Relaxed structures: P-6m2 WC(10-10) on Cmcm ScGe2(010)

9 cells of WC(10-10) on 5 of ScGe2(010), with [0001] along [10-2]; the film is strained by +0.4% and −1.8% in the plane and +0.4% along its normal. The learned potential PET-MAD placed the film on the substrate, for up to three pairs of terminations. DFT then relaxed up to 6 Å on each side of the interface, with the rest of the substrate held and the rest of the film rigid, and the same atoms of each slab alone.

The interface (45 C, 40 Ge, 20 Sc and 45 W atoms), relaxed in r2SCAN+rVV10:
150
Lattice="-7.5549 3.8681 0 -3.7774 -7.7362 0 0 0 40.32" pbc="T T F"
Ge -6.612 -5.803 7.396
Ge -2.835 -5.803 7.396
Ge -8.494 -3.859 7.404
Ge -4.716 -3.859 7.404
Ge -6.612 -1.935 7.396
Ge -2.835 -1.935 7.396
Ge -8.494 0.009 7.404
Ge -4.716 0.009 7.404
Ge -0.939 0.009 7.404
Ge -6.612 1.933 7.396
Sc -4.723 -5.803 9.672
Sc -8.501 -1.935 9.672
Sc -4.723 -1.935 9.672
Sc -0.946 -1.935 9.672
Sc -4.723 1.933 9.672
Ge -10.387 -3.868 10.259
Ge -6.61 -3.868 10.259
Ge -2.832 -3.868 10.259
Ge -6.61 0 10.259
Ge -2.832 0 10.259
Ge -8.499 -3.868 11.975
Ge -4.722 -3.868 11.975
Ge -8.499 0 11.975
Ge -4.722 0 11.975
Ge -0.944 0 11.975
Sc -6.611 -5.802 12.665
Sc -2.833 -5.802 12.665
Sc -6.611 -1.934 12.665
Sc -2.833 -1.934 12.665
Sc -6.611 1.934 12.665
Ge -10.388 -3.868 14.85
Ge -6.611 -3.868 14.85
Ge -2.833 -3.868 14.85
Ge -6.611 0 14.85
Ge -2.833 0 14.85
Ge -4.722 -5.802 14.89
Ge -8.499 -1.934 14.89
Ge -4.722 -1.934 14.89
Ge -0.944 -1.934 14.89
Ge -4.722 1.934 14.89
Sc -8.495 -3.865 17.045
Sc -8.52 -0.007 17.049
Sc -4.701 0.007 17.047
Sc -4.712 -3.863 17.067
Sc -0.961 -0.002 17.064
Ge -6.584 -5.779 17.72
Ge -2.861 -5.824 17.715
Ge -6.581 -1.939 17.689
Ge -6.633 1.943 17.652
Ge -2.841 -1.934 17.805
Ge -8.489 -1.904 19.309
Ge -4.741 1.903 19.308
Ge -4.72 -5.797 19.516
Ge -4.759 -1.968 19.538
Ge -8.456 1.971 19.484
Sc -2.778 -3.86 20.076
Sc -6.612 0.003 20.133
Sc -2.875 0 20.072
Sc -6.756 -3.97 20.191
Sc -10.256 -3.77 20.191
C -8.479 -3.858 22.009
C -3.412 -6.439 22.119
C -5.992 -5.138 22.118
C -7.177 -1.257 22.074
C -6.006 1.281 22.072
C -2.187 -3.852 22.174
C -4.697 -2.611 22.16
C -0.923 -1.232 22.171
C -3.434 0.009 22.175
W -9.109 -1.92 22.818
W -4.069 1.943 22.817
W -4.085 -4.514 22.872
W -6.594 -3.189 22.898
W -2.811 -1.922 22.856
W -5.317 -0.625 22.869
W -7.862 0.65 22.875
W -1.538 0.669 22.871
W -6.584 3.214 22.901
C -2.808 -5.148 24.541
C -7.857 -2.559 24.54
C -6.588 0.012 24.538
C -2.815 1.305 24.54
C -5.32 2.584 24.541
C -5.329 -3.857 24.56
C -1.556 -2.563 24.557
C -4.067 -1.28 24.555
C -0.295 0.015 24.561
W -4.7 -5.79 25.395
W -7.22 -4.504 25.386
W -9.735 -3.207 25.387
W -3.441 -3.212 25.393
W -5.962 -1.921 25.391
W -8.479 -0.631 25.387
W -2.183 -0.63 25.393
W -4.699 0.655 25.386
W -7.216 1.946 25.392
C -3.44 -6.434 27.069
C -5.959 -5.145 27.069
C -8.477 -3.855 27.069
C -2.181 -3.855 27.069
C -4.7 -2.566 27.069
C -7.218 -1.277 27.069
C -0.922 -1.277 27.069
C -3.441 0.013 27.069
C -5.959 1.302 27.069
W -4.072 -4.5 27.916
W -6.59 -3.211 27.916
W -9.108 -1.922 27.916
W -2.813 -1.922 27.916
W -5.331 -0.632 27.916
W -7.849 0.657 27.916
W -1.554 0.657 27.916
W -4.072 1.946 27.916
W -6.59 3.236 27.916
C -2.814 -5.145 29.594
C -5.333 -3.855 29.594
C -7.851 -2.566 29.594
C -1.555 -2.566 29.594
C -4.074 -1.276 29.594
C -6.592 0.013 29.594
C -0.296 0.013 29.594
C -2.814 1.302 29.594
C -5.333 2.592 29.594
W -4.702 -5.789 30.455
W -7.22 -4.5 30.455
W -9.739 -3.21 30.455
W -3.443 -3.21 30.455
W -5.961 -1.921 30.455
W -8.479 -0.632 30.455
W -2.184 -0.632 30.455
W -4.702 0.658 30.455
W -7.22 1.947 30.455
C -3.443 -6.434 32.159
C -5.962 -5.144 32.159
C -8.48 -3.855 32.159
C -2.184 -3.855 32.159
C -4.702 -2.566 32.159
C -7.221 -1.276 32.159
C -0.925 -1.276 32.159
C -3.443 0.013 32.159
C -5.962 1.302 32.159
W -4.072 -4.5 32.9
W -6.59 -3.211 32.9
W -9.108 -1.921 32.9
W -2.813 -1.921 32.9
W -5.331 -0.632 32.9
W -7.849 0.657 32.9
W -1.554 0.657 32.9
W -4.072 1.947 32.9
W -6.59 3.236 32.9

The strained slab of P-6m2 WC(10-10) alone (45 C and 45 W atoms), relaxed in r2SCAN+rVV10:
90
Lattice="-7.5549 3.8681 0 -3.7774 -7.7362 0 0 0 24" pbc="T T F"
C -3.439 -6.429 6.66
C -5.957 -5.139 6.66
C -8.476 -3.85 6.66
C -2.18 -3.85 6.66
C -4.698 -2.561 6.66
C -7.217 -1.271 6.66
C -0.921 -1.271 6.66
C -3.439 0.018 6.66
C -5.957 1.307 6.66
W -4.069 -4.495 7.284
W -6.587 -3.205 7.284
W -9.105 -1.916 7.284
W -2.81 -1.916 7.284
W -5.328 -0.626 7.284
W -7.846 0.663 7.284
W -1.551 0.663 7.284
W -4.069 1.952 7.284
W -6.587 3.242 7.284
C -2.81 -5.14 8.992
C -5.328 -3.851 8.992
C -7.846 -2.561 8.992
C -1.551 -2.561 8.992
C -4.069 -1.272 8.992
C -6.587 0.018 8.992
C -0.291 0.018 8.992
C -2.81 1.307 8.992
C -5.328 2.596 8.992
W -4.699 -5.784 9.826
W -7.217 -4.495 9.826
W -9.735 -3.205 9.826
W -3.439 -3.205 9.826
W -5.958 -1.916 9.826
W -8.476 -0.627 9.826
W -2.18 -0.627 9.826
W -4.699 0.663 9.826
W -7.217 1.952 9.826
C -3.439 -6.429 11.505
C -5.957 -5.139 11.505
C -8.475 -3.85 11.505
C -2.179 -3.85 11.505
C -4.698 -2.56 11.505
C -7.216 -1.271 11.505
C -0.92 -1.271 11.505
C -3.439 0.018 11.505
C -5.957 1.308 11.505
W -4.07 -4.495 12.352
W -6.588 -3.206 12.352
W -9.107 -1.916 12.352
W -2.811 -1.916 12.352
W -5.329 -0.627 12.352
W -7.848 0.663 12.352
W -1.552 0.662 12.352
W -4.07 1.952 12.352
W -6.588 3.241 12.352
C -2.813 -5.139 14.03
C -5.331 -3.85 14.03
C -7.849 -2.56 14.03
C -1.553 -2.56 14.03
C -4.072 -1.271 14.03
C -6.59 0.018 14.03
C -0.294 0.018 14.03
C -2.813 1.308 14.03
C -5.331 2.597 14.03
W -4.7 -5.784 14.891
W -7.219 -4.494 14.891
W -9.737 -3.205 14.891
W -3.441 -3.205 14.891
W -5.959 -1.915 14.891
W -8.478 -0.626 14.891
W -2.182 -0.626 14.891
W -4.7 0.663 14.891
W -7.219 1.953 14.891
C -3.442 -6.428 16.595
C -5.96 -5.139 16.595
C -8.478 -3.849 16.595
C -2.182 -3.849 16.595
C -4.701 -2.56 16.595
C -7.219 -1.271 16.595
C -0.923 -1.271 16.595
C -3.442 0.019 16.595
C -5.96 1.308 16.595
W -4.07 -4.495 17.336
W -6.588 -3.205 17.336
W -9.107 -1.916 17.336
W -2.811 -1.916 17.336
W -5.329 -0.626 17.336
W -7.848 0.663 17.336
W -1.552 0.663 17.336
W -4.07 1.952 17.336
W -6.588 3.242 17.336

The interface (45 C, 40 Ge, 20 Sc and 45 W atoms), relaxed in r2SCAN+rVV10:
150
Lattice="-7.5549 3.8681 0 -3.7774 -7.7362 0 0 0 38.4" pbc="T T F"
Sc -8.505 -3.868 6.627
Sc -4.727 -3.867 6.627
Sc -8.505 0.001 6.627
Sc -4.727 0.001 6.627
Sc -0.95 0.001 6.627
Ge -6.616 -5.802 6.845
Ge -2.838 -5.802 6.845
Ge -6.616 -1.934 6.845
Ge -2.838 -1.934 6.845
Ge -6.616 1.934 6.845
Ge -4.723 -5.806 8.678
Ge -8.501 -1.938 8.678
Ge -4.723 -1.938 8.678
Ge -0.946 -1.938 8.678
Ge -4.723 1.93 8.678
Sc -10.39 -3.874 9.412
Sc -6.613 -3.874 9.412
Sc -2.835 -3.874 9.412
Sc -6.613 -0.006 9.412
Sc -2.835 -0.006 9.412
Ge -6.611 -5.802 11.563
Ge -2.833 -5.802 11.563
Ge -8.499 -3.868 11.604
Ge -4.722 -3.868 11.604
Ge -6.611 -1.934 11.563
Ge -2.833 -1.934 11.563
Ge -8.499 0 11.604
Ge -4.722 0 11.604
Ge -0.944 0 11.604
Ge -6.611 1.934 11.563
Sc -4.722 -5.802 13.788
Sc -8.499 -1.934 13.788
Sc -4.722 -1.934 13.788
Sc -0.944 -1.934 13.788
Sc -4.722 1.934 13.788
Ge -10.388 -3.868 14.479
Ge -6.611 -3.868 14.479
Ge -2.833 -3.868 14.479
Ge -6.611 0 14.479
Ge -2.833 0 14.479
Ge -4.735 -3.889 16.14
Ge -8.496 -3.839 16.139
Ge -4.719 -0.029 16.146
Ge -0.943 -0.005 16.145
Ge -8.491 0.011 16.152
Sc -6.635 -5.82 16.89
Sc -2.832 -1.993 16.942
Sc -6.628 -1.926 16.89
Sc -10.377 -1.915 16.962
Sc -6.571 1.976 16.952
Ge -6.393 -3.874 18.936
Ge -10.474 -3.786 19.003
Ge -4.801 -1.87 18.969
Ge -6.415 0.131 19.03
Ge -8.412 1.921 19.011
Ge -4.884 -5.961 19.053
Ge -2.842 -0.183 19.052
Ge -4.591 2.19 19.062
Ge -3.048 -3.937 19.256
Ge -8.249 -1.782 19.282
C -9.394 -0.89 20.84
C -8.147 -4.807 20.928
C -10.634 -3.51 20.945
C -4.3 -3.466 20.919
C -3.077 -0.846 20.949
C -5.673 0.391 20.91
C -8.147 1.712 20.947
C -5.555 -6.046 20.954
C -6.929 -2.202 20.966
W -4.989 -1.545 21.649
W -3.717 -5.407 21.708
W -6.243 -4.117 21.656
W -8.768 -2.843 21.716
W -2.458 -2.809 21.714
W -7.508 -0.249 21.697
W -1.205 -0.248 21.729
W -3.727 1.04 21.679
W -6.25 2.327 21.726
C -4.98 -4.756 23.367
C -7.5 -3.48 23.366
C -10.019 -2.181 23.368
C -3.729 -2.179 23.361
C -6.249 -0.896 23.361
C -8.762 0.394 23.366
C -2.466 0.403 23.37
C -4.984 1.677 23.369
C -7.503 2.975 23.381
W -4.354 -6.69 24.218
W -6.874 -5.405 24.205
W -9.393 -4.12 24.218
W -3.095 -4.114 24.21
W -5.613 -2.828 24.2
W -8.133 -1.541 24.211
W -1.837 -1.537 24.216
W -4.356 -0.251 24.206
W -6.874 1.035 24.214
C -5.613 -6.051 25.886
C -8.131 -4.761 25.886
C -10.65 -3.472 25.886
C -4.354 -3.472 25.886
C -6.872 -2.183 25.886
C -9.39 -0.893 25.886
C -3.095 -0.893 25.886
C -5.613 0.396 25.886
C -8.131 1.686 25.886
W -3.726 -5.406 26.733
W -6.245 -4.117 26.733
W -8.763 -2.828 26.733
W -2.467 -2.828 26.733
W -4.986 -1.538 26.733
W -7.504 -0.249 26.733
W -1.208 -0.249 26.733
W -3.726 1.04 26.733
W -6.245 2.33 26.733
C -4.987 -4.761 28.41
C -7.505 -3.472 28.41
C -10.024 -2.182 28.41
C -3.728 -2.182 28.41
C -6.246 -0.893 28.41
C -8.764 0.396 28.41
C -2.469 0.396 28.41
C -4.987 1.686 28.41
C -7.505 2.975 28.41
W -4.356 -6.695 29.271
W -6.875 -5.406 29.271
W -9.393 -4.116 29.271
W -3.097 -4.116 29.271
W -5.616 -2.827 29.271
W -8.134 -1.537 29.271
W -1.838 -1.538 29.271
W -4.356 -0.248 29.271
W -6.875 1.041 29.271
C -5.616 -6.05 30.976
C -8.134 -4.761 30.976
C -10.653 -3.471 30.976
C -4.357 -3.471 30.976
C -6.875 -2.182 30.976
C -9.393 -0.893 30.976
C -3.098 -0.893 30.976
C -5.616 0.397 30.976
C -8.134 1.686 30.976
W -3.726 -5.406 31.717
W -6.245 -4.117 31.717
W -8.763 -2.827 31.717
W -2.467 -2.827 31.717
W -4.986 -1.538 31.717
W -7.504 -0.248 31.717
W -1.208 -0.248 31.717
W -3.726 1.041 31.717
W -6.245 2.33 31.717
